Relaxed point defects in AgYO2 (P63/mmc)

Each is one defect in a periodic cell, named by the atoms that it adds and removes. Nearby atoms may have rearranged, and its site needn't be the most stable one. Unless it was free, the lattice is the bulk crystal's, which may come from another functional.

Y in place of one O atom (Ag18O35Y19, charge +1), loosely relaxed in r2SCAN:
72
Lattice="10.5119 0 0 5.2559 9.1035 0 0 0 12.4079" pbc="T T T"
Y 3.574 6.089 0.041
Y 8.726 9.054 0.034
Y 12.235 3.004 0.133
Y 10.422 5.98 0.145
O 14.058 8.163 0.828
O 5.35 5.015 0.868
O 6.895 7.998 0.863
O 6.906 1.946 1.027
O 8.543 5.035 0.982
O 3.485 1.969 1.086
O 10.481 8.052 1.071
O 11.469 4.529 1.6
Ag 10.152 1.355 2.354
Ag 13.033 5.614 2.868
Ag 6.881 8.073 2.942
Ag 8.047 5.242 3.032
Ag 5.2 5.291 2.99
Ag 14.196 8.009 2.996
Ag 7.134 1.993 3.1
Ag 3.478 2.09 3.149
Ag 10.65 8.026 3.134
Y 10.724 3.974 3.651
O 9.075 4.944 4.944
O 7.092 8.142 5.011
O 10.629 2.293 5.112
O 12.083 4.897 5.113
O 5.405 5.047 5.104
O 14.059 8.245 5.131
O 3.502 2.114 5.215
O 7.107 2.057 5.182
O 10.61 8.076 5.202
Y 3.556 6.109 5.886
Y 0.074 0.086 6.023
Y 3.576 0.04 6.122
Y 7.048 6.135 6.117
Y 7.089 0.028 6.234
Y 5.322 3.085 6.168
Y 8.816 3.051 6.327
Y 10.597 6.127 6.384
Y 1.84 3.066 6.502
O 5.299 7.13 7.032
O 8.894 1.035 7.232
O 5.297 1.054 7.228
O 7.085 4.152 7.192
O 8.771 7.113 7.207
O 12.416 7.054 7.249
O 1.799 0.961 7.259
O 3.61 4.199 7.259
O 10.529 4.1 7.407
Ag 5.168 7.032 9.082
Ag 7.044 4.012 9.227
Ag 1.759 1.024 9.324
Ag 5.215 1 9.278
Ag 8.833 1.089 9.275
Ag 12.336 6.904 9.349
Ag 8.818 7.096 9.273
Ag 3.468 4.191 9.352
Ag 10.479 3.998 9.451
O 5.157 6.988 11.149
O 5.185 0.952 11.33
O 8.719 1.055 11.32
O 6.955 3.908 11.26
O 8.816 7.052 11.33
O 1.718 1.071 11.398
O 10.456 3.918 11.502
O 3.333 4.046 11.463
O 12.203 6.881 11.455
Y 5.218 8.985 12.074
Y 6.981 6.017 12.155
Y 5.184 2.978 12.39
Y 8.598 3.017 12.406
Y 12.209 9.033 12.359

Y in place of one O atom (Ag18O35Y19, charge +3), loosely relaxed in r2SCAN:
72
Lattice="10.5119 0 0 5.2559 9.1035 0 0 0 12.4079" pbc="T T T"
Y 5.269 2.948 0.012
Y 8.684 3.001 -0.001
O 6.967 8.014 0.947
O 14.079 8.003 0.941
O 5.267 5.018 0.991
O 3.53 1.951 1.059
O 7.005 1.952 1.066
O 8.778 4.996 1.108
O 12.295 5.01 1.066
O 10.519 8.019 1.055
Ag 10.531 1.407 2.338
Ag 5.272 5.077 3.023
Ag 12.939 5.506 3.04
Ag 8.125 5.662 3.046
Ag 14.092 8.132 2.989
Ag 6.925 8.174 2.991
Ag 3.398 2.012 3.118
Ag 7.096 2.008 3.124
Ag 10.498 8.016 3.108
Y 10.479 3.955 3.751
O 8.961 4.948 5.01
O 12.033 4.937 4.998
O 7.004 8.139 5.04
O 13.994 8.133 5.04
O 10.492 2.33 5.119
O 5.248 5.092 5.059
O 3.412 2.09 5.183
O 7.08 2.092 5.187
O 10.497 8.058 5.165
Y 10.499 0.07 6.035
Y 6.997 0.036 6.145
Y 5.246 3.061 6.118
Y 6.982 6.119 6.12
Y 14.024 6.12 6.121
Y 3.494 0.039 6.152
Y 10.501 6.146 6.405
Y 1.776 3.043 6.467
Y 8.711 3.043 6.482
O 5.247 7.144 7.08
O 1.695 0.973 7.232
O 5.247 1.048 7.195
O 8.793 0.97 7.237
O 3.542 4.153 7.217
O 6.944 4.156 7.224
O 8.685 7.104 7.211
O 12.32 7.102 7.207
O 10.503 4.109 7.392
Ag 5.268 7.045 9.145
Ag 1.695 0.969 9.303
Ag 5.261 0.999 9.272
Ag 8.812 0.965 9.309
Ag 3.572 4.069 9.279
Ag 6.941 4.078 9.289
Ag 8.702 7.077 9.282
Ag 12.315 7.085 9.277
Ag 10.514 3.977 9.442
O 5.279 6.939 11.206
O 5.27 0.947 11.343
O 3.514 3.946 11.337
O 7.026 3.953 11.348
O 8.786 7.015 11.337
O 12.258 7.025 11.332
O 1.736 1.002 11.377
O 8.797 1.002 11.383
O 10.522 3.897 11.501
Y 5.268 8.909 12.137
Y 3.508 5.994 12.308
Y 7.037 5.991 12.339
Y 1.853 3.001 12.402
Y 10.526 6.01 12.397
Y 8.779 9.041 12.39
Y 12.269 9.04 12.403

Y in place of one O atom (Ag18O35Y19, charge +5), loosely relaxed in r2SCAN:
72
Lattice="10.5119 0 0 5.2559 9.1035 0 0 0 12.4079" pbc="T T T"
Y 7.01 5.982 0.007
Y 12.254 9.052 0.007
Y 3.491 6.017 0.05
O 3.475 1.979 1.03
O 7.04 2.01 0.999
O 6.938 8.023 0.981
O 14.119 8.111 1.027
O 8.814 4.866 1.143
O 5.227 4.974 1.053
O 10.5 8.03 1.071
O 12.046 4.87 1.348
Ag 7.688 4.909 3.032
Ag 12.924 6.121 3.007
Ag 7.032 7.818 3.01
Ag 3.536 2.023 3.07
Ag 6.979 2.016 3.056
Ag 5.041 4.998 3.067
Ag 10.524 8.059 3.12
Ag 14.28 8.385 3.066
Ag 0.853 1.112 3.386
Y 10.589 4.421 3.479
O 10.545 2.606 4.668
O 8.975 5.061 4.904
O 12.061 5.117 4.942
O 6.966 8.122 5.049
O 7.01 2.05 5.104
O 3.464 2.058 5.111
O 5.213 5.06 5.075
O 14.077 8.161 5.103
O 10.515 8.061 5.168
Y 7.022 6.069 6.075
Y 13.994 6.088 6.122
Y 3.507 0.031 6.155
Y 7.007 0.038 6.16
Y 5.25 3.041 6.18
Y 8.748 3.052 6.179
Y 12.282 3.071 6.26
Y 5.259 8.986 6.358
Y 10.503 6.162 6.452
O 7.043 4.1 7.124
O 5.248 1.026 7.207
O 1.706 1.056 7.194
O 8.819 1.062 7.181
O 3.478 4.112 7.187
O 5.27 6.992 7.182
O 8.66 7.108 7.224
O 10.5 4.042 7.255
O 12.334 7.115 7.258
Ag 6.974 4.102 9.192
Ag 5.247 6.841 9.239
Ag 5.247 0.975 9.277
Ag 1.704 1.085 9.289
Ag 8.803 1.053 9.265
Ag 10.52 3.944 9.33
Ag 3.487 4.111 9.265
Ag 8.662 7.046 9.304
Ag 12.344 7.047 9.342
O 6.931 4.03 11.267
O 5.225 6.873 11.304
O 5.252 0.939 11.354
O 1.69 1.03 11.394
O 8.804 0.981 11.355
O 10.521 3.92 11.426
O 3.487 4.051 11.352
O 8.733 6.991 11.379
O 12.274 6.984 11.429
Y 5.256 8.861 12.09
Y 8.599 3.046 12.152
Y 1.869 3.058 12.296
Y 5.239 2.954 12.375
Y 10.482 6.013 12.4
Y 8.76 9.041 12.387

Y in place of one O atom (Ag18O35Y19, charge +2, atomic moments summing to 0.7 μB), loosely relaxed in r2SCAN:
72
Lattice="10.5119 0 0 5.2559 9.1035 0 0 0 12.4079" pbc="T T T"
Y 8.723 9.041 0.01
Y 1.727 2.986 0.138
Y 10.418 5.976 0.123
O 5.273 5.021 0.923
O 6.906 7.992 0.896
O 14.037 8.075 0.893
O 6.923 1.947 1.021
O 8.569 5.001 0.997
O 3.486 1.949 1.086
O 10.47 8.039 1.074
O 11.606 4.621 1.602
Ag 10.242 1.409 2.364
Ag 13.109 5.671 2.875
Ag 5.285 5.113 2.997
Ag 8.119 5.332 3.034
Ag 6.925 8.096 2.963
Ag 14.109 8.168 2.993
Ag 3.48 2.028 3.148
Ag 7.123 2.001 3.09
Ag 10.58 8.054 3.135
Y 10.748 4.016 3.646
O 9.085 4.964 4.949
O 7.089 8.149 5.023
O 10.626 2.316 5.081
O 12.12 4.936 5.085
O 5.358 5.066 5.065
O 14.052 8.208 5.079
O 3.495 2.102 5.209
O 7.106 2.068 5.166
O 10.587 8.082 5.198
Y 0.069 0.09 6.013
Y 3.551 6.112 5.984
Y 7.043 6.139 6.105
Y 3.564 0.044 6.153
Y 7.075 0.042 6.207
Y 5.316 3.077 6.154
Y 8.812 3.056 6.326
Y 10.585 6.136 6.389
Y 1.835 3.06 6.483
O 5.298 7.14 7.039
O 8.886 1.025 7.215
O 5.304 1.06 7.223
O 7.066 4.157 7.178
O 8.756 7.104 7.208
O 12.404 7.08 7.247
O 1.771 0.971 7.258
O 3.607 4.187 7.256
O 10.536 4.102 7.398
Ag 5.208 7.052 9.094
Ag 6.998 4.044 9.226
Ag 1.719 1.016 9.328
Ag 5.235 1.004 9.279
Ag 8.835 1.035 9.274
Ag 3.478 4.139 9.341
Ag 12.312 6.945 9.336
Ag 8.78 7.069 9.276
Ag 10.509 3.999 9.449
O 5.174 6.986 11.163
O 5.195 0.944 11.337
O 8.723 1.003 11.334
O 6.929 3.929 11.271
O 8.786 7.026 11.336
O 1.694 1.051 11.408
O 3.342 4.004 11.444
O 12.186 6.9 11.432
O 10.473 3.914 11.509
Y 5.219 8.968 12.137
Y 6.976 6.008 12.221
Y 3.552 6.063 12.323
Y 5.184 2.956 12.4
Y 8.597 3.002 12.355
Y 12.201 9.027 12.378

Y in place of one O atom (Ag18O35Y19, charge +4, atomic moments summing to 0.6 μB), loosely relaxed in r2SCAN:
72
Lattice="10.5119 0 0 5.2559 9.1035 0 0 0 12.4079" pbc="T T T"
Y 5.269 2.958 0.034
Y 10.528 6.021 0.003
O 3.491 1.974 1.046
O 5.268 5.021 1.02
O 6.978 8.039 0.988
O 14.067 8.026 0.98
O 7.039 1.97 1.052
O 8.815 4.95 1.146
O 12.262 4.962 1.101
O 10.521 8.038 1.061
Ag 10.479 1.28 2.722
Ag 5.274 5.042 3.043
Ag 13.042 5.48 3.042
Ag 8.01 5.623 3.044
Ag 14.034 8.127 3.012
Ag 6.978 8.178 3.017
Ag 3.394 2.016 3.093
Ag 7.115 2.001 3.1
Ag 10.505 8.034 3.114
Y 10.48 4.117 3.667
O 10.492 2.335 4.92
O 8.966 4.974 4.986
O 12.024 4.968 4.974
O 7.005 8.128 5.05
O 13.994 8.125 5.048
O 3.428 2.067 5.146
O 5.248 5.087 5.065
O 7.065 2.068 5.153
O 10.499 8.05 5.169
Y 10.5 0.026 6.083
Y 5.247 3.048 6.117
Y 6.983 6.11 6.143
Y 14.022 6.111 6.138
Y 3.501 0.031 6.165
Y 6.993 0.029 6.161
Y 1.783 3.038 6.383
Y 8.707 3.037 6.398
Y 10.501 6.147 6.426
O 5.246 7.128 7.112
O 1.687 0.994 7.21
O 5.248 1.048 7.198
O 8.806 0.989 7.217
O 3.523 4.129 7.192
O 6.966 4.129 7.203
O 8.683 7.1 7.228
O 12.325 7.096 7.222
O 10.505 4.066 7.332
Ag 5.265 7.03 9.183
Ag 1.676 0.972 9.289
Ag 5.26 1.028 9.275
Ag 8.833 0.967 9.296
Ag 3.592 4.072 9.259
Ag 6.927 4.078 9.272
Ag 8.694 7.072 9.3
Ag 12.325 7.078 9.293
Ag 10.514 3.976 9.396
O 3.548 3.985 11.324
O 6.999 3.991 11.339
O 5.279 6.948 11.251
O 1.713 0.998 11.376
O 5.268 0.97 11.351
O 8.821 1 11.383
O 8.78 7.013 11.363
O 12.267 7.02 11.354
O 10.522 3.916 11.469
Y 5.268 8.899 12.175
Y 1.882 3.027 12.295
Y 8.658 3.026 12.313
Y 3.508 6.005 12.341
Y 7.036 6.005 12.366
Y 8.782 9.052 12.381
Y 12.266 9.05 12.386

Y in place of one Ag atom (Ag17O36Y19, charge +2), relaxed in r2SCAN:
72
Lattice="10.5119 0 0 5.2559 9.1035 0 0 0 12.4079" pbc="T T T"
Y 10.512 6.063 0.004
Y 5.256 3.019 0.057
Y 5.256 9.08 0.09
O 3.457 2.019 1.056
O 7.053 2.017 1.057
O 8.771 4.985 1.081
O 12.253 4.985 1.079
O 5.255 5.062 1.054
O 7.027 8.059 1.063
O 10.51 8.076 1.051
O 13.995 8.058 1.061
O 10.508 2.102 1.235
Ag 3.438 2.042 3.103
Ag 7.075 2.035 3.104
Y 10.52 3.025 3.109
Ag 5.254 5.095 3.102
Ag 8.528 5.211 3.102
Ag 12.509 5.207 3.101
Ag 7.067 8.005 3.103
Ag 13.953 7.996 3.103
Ag 10.513 8.078 3.103
O 10.509 2.098 4.978
O 8.774 4.976 5.123
O 12.252 4.976 5.122
O 7.027 8.057 5.143
O 13.995 8.054 5.145
O 3.455 2.015 5.151
O 7.055 2.014 5.151
O 5.255 5.057 5.151
O 10.51 8.072 5.155
Y 5.255 3.014 6.149
Y 5.256 9.076 6.119
Y 3.512 6.055 6.226
Y 7 6.056 6.223
Y 10.514 6.058 6.2
Y 8.764 9.082 6.215
Y 12.26 9.08 6.214
Y 1.781 3.014 6.343
Y 8.733 3.013 6.343
O 1.71 0.968 7.236
O 5.257 1.013 7.237
O 8.803 0.967 7.237
O 8.769 7.046 7.24
O 12.258 7.047 7.241
O 5.257 7.1 7.232
O 3.534 4.031 7.254
O 6.979 4.032 7.252
O 10.513 4.039 7.259
Ag 1.673 0.93 9.308
Ag 8.836 0.933 9.309
Ag 5.257 1.027 9.307
Ag 3.572 4.046 9.308
Ag 6.941 4.046 9.307
Ag 10.514 4.072 9.309
Ag 8.772 7.049 9.305
Ag 12.25 7.049 9.306
Ag 5.261 7.138 9.306
O 1.708 0.973 11.38
O 5.255 1.017 11.377
O 8.802 0.973 11.381
O 3.531 4.033 11.361
O 6.979 4.034 11.361
O 10.511 4.041 11.359
O 5.257 7.107 11.38
O 8.766 7.052 11.37
O 12.257 7.051 11.37
Y 1.779 3.017 12.276
Y 8.731 3.018 12.277
Y 3.513 6.06 12.385
Y 6.999 6.06 12.388
Y 8.763 9.085 12.399
Y 12.259 9.084 12.4

Y in place of one Ag atom (Ag17O36Y19, charge +1, atomic moments summing to 0.6 μB), loosely relaxed in r2SCAN:
72
Lattice="10.5119 0 0 5.2559 9.1035 0 0 0 12.4079" pbc="T T T"
Y 5.256 3.021 0.049
Y 10.514 6.064 0.013
Y 5.257 9.085 0.013
Y 8.765 9.093 0.003
Y 12.259 9.093 0.006
O 3.474 2.022 1.03
O 7.038 2.024 1.029
O 12.266 5.015 1.048
O 10.51 2.043 1.093
O 8.761 5.009 1.053
O 5.256 5.064 1.057
O 7.01 8.08 1.056
O 10.512 8.081 1.053
O 14.015 8.079 1.054
Ag 3.334 2.092 3.103
Ag 7.18 2.083 3.104
Y 10.49 2.664 3.103
Ag 5.25 5.085 3.104
Ag 8.627 5.078 3.104
Ag 12.408 5.05 3.103
Ag 7.016 8.073 3.103
Ag 10.517 8.082 3.103
Ag 13.999 8.076 3.103
O 10.509 2.042 5.113
O 7.008 8.077 5.149
O 3.474 2.021 5.176
O 7.038 2.022 5.179
O 8.761 5.007 5.154
O 12.265 5.012 5.158
O 5.255 5.061 5.15
O 10.511 8.078 5.153
O 14.013 8.077 5.152
Y 5.256 3.019 6.158
Y 3.507 6.064 6.213
Y 7.005 6.063 6.21
Y 10.514 6.063 6.194
Y 5.256 9.083 6.192
Y 8.765 9.092 6.202
Y 12.259 9.091 6.201
Y 1.779 3.02 6.32
Y 8.733 3.019 6.332
O 5.256 1.011 7.242
O 5.259 7.082 7.245
O 8.764 7.064 7.243
O 12.261 7.065 7.245
O 1.74 0.975 7.253
O 8.773 0.973 7.255
O 3.534 4.046 7.257
O 6.978 4.049 7.258
O 10.514 4.052 7.264
Ag 1.726 0.933 9.306
Ag 8.784 0.931 9.307
Ag 5.256 1.01 9.307
Ag 3.575 4.066 9.307
Ag 6.935 4.068 9.307
Ag 10.516 4.083 9.308
Ag 5.262 7.1 9.307
Ag 8.771 7.074 9.307
Ag 12.253 7.074 9.308
O 1.739 0.977 11.36
O 5.257 1.013 11.373
O 8.773 0.975 11.359
O 3.534 4.048 11.357
O 6.978 4.05 11.357
O 10.513 4.052 11.351
O 5.259 7.084 11.369
O 8.764 7.064 11.371
O 12.26 7.066 11.37
Y 1.78 3.022 12.294
Y 8.732 3.021 12.284
Y 3.508 6.065 12.4
Y 7.005 6.065 12.404
